Relaxed structures from a DFT study of 4H-SiC (P63mc) with As on 1.56% of the C sites (7.6×10²⁰ cm⁻³); periodic array of neutral dopants, site beside 4 Si (hexagonal), at the undoped r2SCAN lattice

They can include metastable forms, forms that only their symmetry keeps from distorting, and reference structures, such as a clean host or a free molecule. Many lattices were held, and may come from another functional.

A doped cell (1 As, 63 C and 64 Si atoms), relaxed in r2SCAN on the undoped crystal's lattice:
128
Lattice="0 0 10.0772 12.3113 0 0 -6.1556 10.6619 0" pbc="T T T"
Si 3.087 0.001 0.005
Si 6.146 0.001 0.005
Si -1.539 2.668 -0.001
Si 1.544 2.673 0.005
Si 4.617 2.665 0.003
Si 7.689 2.673 0.005
Si -3.078 5.331 0.001
Si 0 5.331 0.001
Si 3.074 5.322 0.005
Si 6.159 5.322 0.005
Si -4.615 7.995 -0.001
Si -1.539 7.996 0.001
Si 1.537 7.995 -0.001
C 0.032 0.019 1.828
C 9.201 0.019 1.828
C 4.617 7.959 1.828
C 3.083 0.002 1.889
C 6.151 0.002 1.889
C -1.539 2.664 1.893
C 1.543 2.669 1.889
C 4.617 2.665 1.889
C 7.69 2.669 1.889
C -3.078 5.331 1.89
C 0 5.331 1.89
C 3.077 5.326 1.889
C 6.156 5.326 1.889
C -4.618 7.997 1.893
C -1.539 7.996 1.89
C 1.54 7.997 1.893
Si 4.617 9.773 2.211
Si 0.008 1.784 2.51
Si 3.081 1.779 2.521
Si 6.152 1.779 2.521
Si 9.225 1.784 2.51
Si -1.539 4.445 2.522
Si 1.538 4.443 2.52
Si 4.617 4.439 2.521
Si 7.696 4.443 2.52
Si -3.076 7.107 2.522
Si -0.002 7.107 2.522
Si 3.076 7.097 2.51
Si 6.158 7.097 2.51
Si -4.606 9.777 2.51
Si -1.539 9.772 2.52
Si 1.529 9.777 2.51
C 0.03 1.829 4.411
C 3.084 1.78 4.416
C 6.15 1.78 4.416
C 9.204 1.829 4.411
C -1.539 4.445 4.414
C 1.534 4.445 4.413
C 4.617 4.436 4.416
C 7.7 4.445 4.413
C -3.076 7.107 4.414
C -0.002 7.107 4.414
C 3.048 7.056 4.411
C 6.186 7.056 4.411
C -4.557 9.773 4.411
C -1.539 9.768 4.413
C 1.479 9.773 4.411
As 4.617 9.773 4.417
Si 3.114 0.004 5.043
Si 6.119 0.004 5.043
Si -1.539 2.677 5.042
Si 1.561 2.695 5.043
Si 4.617 2.665 5.043
Si 7.672 2.695 5.043
Si -3.074 5.333 5.043
Si -0.004 5.333 5.043
Si 3.063 5.297 5.043
Si 6.17 5.297 5.043
Si -4.607 7.991 5.042
Si -1.539 7.992 5.043
Si 1.529 7.991 5.042
Si 0.254 0.147 5.146
Si 8.979 0.147 5.146
Si 4.617 7.703 5.146
C 3.087 0.001 6.93
C 6.147 0.001 6.93
C -1.539 2.669 6.925
C 1.544 2.673 6.93
C 4.617 2.665 6.932
C 7.689 2.673 6.93
C -3.078 5.331 6.929
C 0 5.331 6.929
C 3.074 5.323 6.93
C 6.159 5.323 6.93
C -4.613 7.995 6.925
C -1.539 7.996 6.929
C 1.536 7.995 6.925
C 0.033 0.019 6.981
C 9.2 0.019 6.981
C 4.617 7.958 6.981
Si 1.574 0.909 7.582
Si 4.617 0.889 7.566
Si 7.66 0.909 7.582
Si 10.772 0.901 7.559
Si 0.004 3.558 7.561
Si 3.078 3.554 7.566
Si 6.155 3.554 7.566
Si 9.229 3.558 7.561
Si -1.539 6.219 7.557
Si 1.538 6.214 7.561
Si 4.617 6.179 7.582
Si 7.696 6.214 7.561
Si -3.072 8.887 7.561
Si -0.006 8.887 7.561
Si 3.067 8.879 7.559
Si 6.166 8.879 7.559
C 10.772 0.893 9.444
C 3.074 8.882 9.444
C 6.16 8.882 9.444
C 1.564 0.903 9.454
C 4.617 0.891 9.456
C 7.669 0.903 9.454
C 0.001 3.553 9.455
C 3.08 3.553 9.456
C 6.154 3.553 9.456
C 9.232 3.553 9.455
C -1.539 6.219 9.453
C 1.54 6.219 9.455
C 4.617 6.19 9.454
C 7.693 6.219 9.455
C -3.078 8.886 9.455
C 0 8.886 9.455
Si 0.024 0.014 10.03
Si 9.209 0.014 10.03
Si 4.617 7.968 10.03

A doped cell (1 As, 63 C and 64 Si atoms), relaxed in r2SCAN on the undoped crystal's lattice:
128
Lattice="0 0 10.0772 12.3113 0 0 -6.1556 10.6619 0" pbc="T T T"
Si 6.156 0.001 -0.001
Si 4.617 2.666 0.005
Si 7.694 2.666 0.005
Si -3.079 5.331 -0.001
Si 0 5.337 0.002
Si 3.079 5.331 -0.001
Si 6.156 5.331 0.005
Si -1.533 7.993 0.002
Si 1.533 7.993 0.002
As 0 0 1.864
C 3.138 0.003 1.886
C 6.156 0.006 1.885
C 9.174 0.003 1.886
C 1.572 2.716 1.886
C 4.62 2.667 1.892
C 7.692 2.667 1.892
C 10.74 2.716 1.886
C 0 5.336 1.89
C 3.083 5.328 1.885
C 6.156 5.328 1.892
C 9.229 5.328 1.885
C 4.59 7.943 1.886
C 7.722 7.943 1.886
C -1.535 7.994 1.89
C 1.535 7.994 1.89
Si 3.088 1.783 2.526
Si 6.156 1.781 2.523
Si 9.223 1.783 2.526
Si 4.621 4.44 2.523
Si 7.691 4.44 2.523
Si -1.555 4.475 2.52
Si 1.555 4.475 2.52
Si -3.058 7.078 2.52
Si 0 7.108 2.516
Si 3.058 7.078 2.52
Si 6.156 7.096 2.526
Si -1.503 9.771 2.52
Si 1.503 9.771 2.52
Si 0 2.066 2.617
Si -4.366 9.629 2.617
Si 4.366 9.629 2.617
C 3.076 1.776 4.419
C 6.156 1.776 4.417
C 9.235 1.776 4.419
C 4.616 4.443 4.417
C 7.695 4.443 4.417
C -1.541 4.452 4.413
C 1.541 4.452 4.413
C -3.071 7.101 4.413
C 0 7.108 4.412
C 3.071 7.101 4.413
C 6.156 7.11 4.419
C -1.53 9.771 4.413
C 1.53 9.771 4.413
C 0 1.817 4.462
C -4.582 9.753 4.462
C 4.582 9.753 4.462
Si 0 0 5.02
Si 6.156 0.001 5.044
Si 4.62 2.667 5.042
Si 7.692 2.667 5.042
Si 0 5.336 5.04
Si 3.079 5.33 5.044
Si 6.156 5.328 5.042
Si 9.232 5.33 5.044
Si -1.535 7.994 5.04
Si 1.535 7.994 5.04
Si 3.104 0.002 5.056
Si 9.207 0.002 5.056
Si 1.554 2.688 5.056
Si 10.757 2.688 5.056
Si 4.605 7.972 5.056
Si 7.706 7.972 5.056
C 0 0 6.918
C 6.156 0 6.931
C -1.547 2.682 6.926
C 1.547 2.682 6.926
C 4.618 2.666 6.929
C 7.693 2.666 6.929
C -3.078 5.331 6.931
C 0 5.333 6.928
C 3.078 5.331 6.931
C 6.156 5.329 6.929
C -4.606 7.981 6.926
C -1.537 7.995 6.928
C 1.537 7.995 6.928
C 4.606 7.981 6.926
C -3.059 10.66 6.926
C 3.059 10.66 6.926
Si 1.568 0.905 7.513
Si 10.744 0.905 7.513
Si 6.156 8.852 7.513
Si 4.625 0.892 7.564
Si 7.686 0.892 7.564
Si 0 3.56 7.558
Si 3.086 3.56 7.564
Si 6.156 3.554 7.563
Si 9.226 3.56 7.564
Si -1.539 6.219 7.561
Si 1.539 6.219 7.561
Si 4.616 6.21 7.564
Si 7.695 6.21 7.564
Si -3.073 8.882 7.558
Si 0 8.885 7.561
Si 3.073 8.882 7.558
C 1.573 0.908 9.393
C 10.739 0.908 9.393
C 6.156 8.846 9.393
C 4.621 0.891 9.454
C 7.69 0.891 9.454
C 0 3.556 9.453
C 3.082 3.557 9.454
C 6.156 3.554 9.457
C 9.229 3.557 9.454
C -1.54 6.219 9.454
C 1.54 6.219 9.454
C 4.617 6.214 9.454
C 7.695 6.214 9.454
C -3.076 8.884 9.453
C 0 8.886 9.454
C 3.076 8.884 9.453
Si 0 0 9.741
Si 3.089 -0.001 10.069
Si 9.222 -0.001 10.069
Si -1.544 2.676 10.069
Si 1.544 2.676 10.069
Si -4.61 7.987 10.069
Si 4.61 7.987 10.069
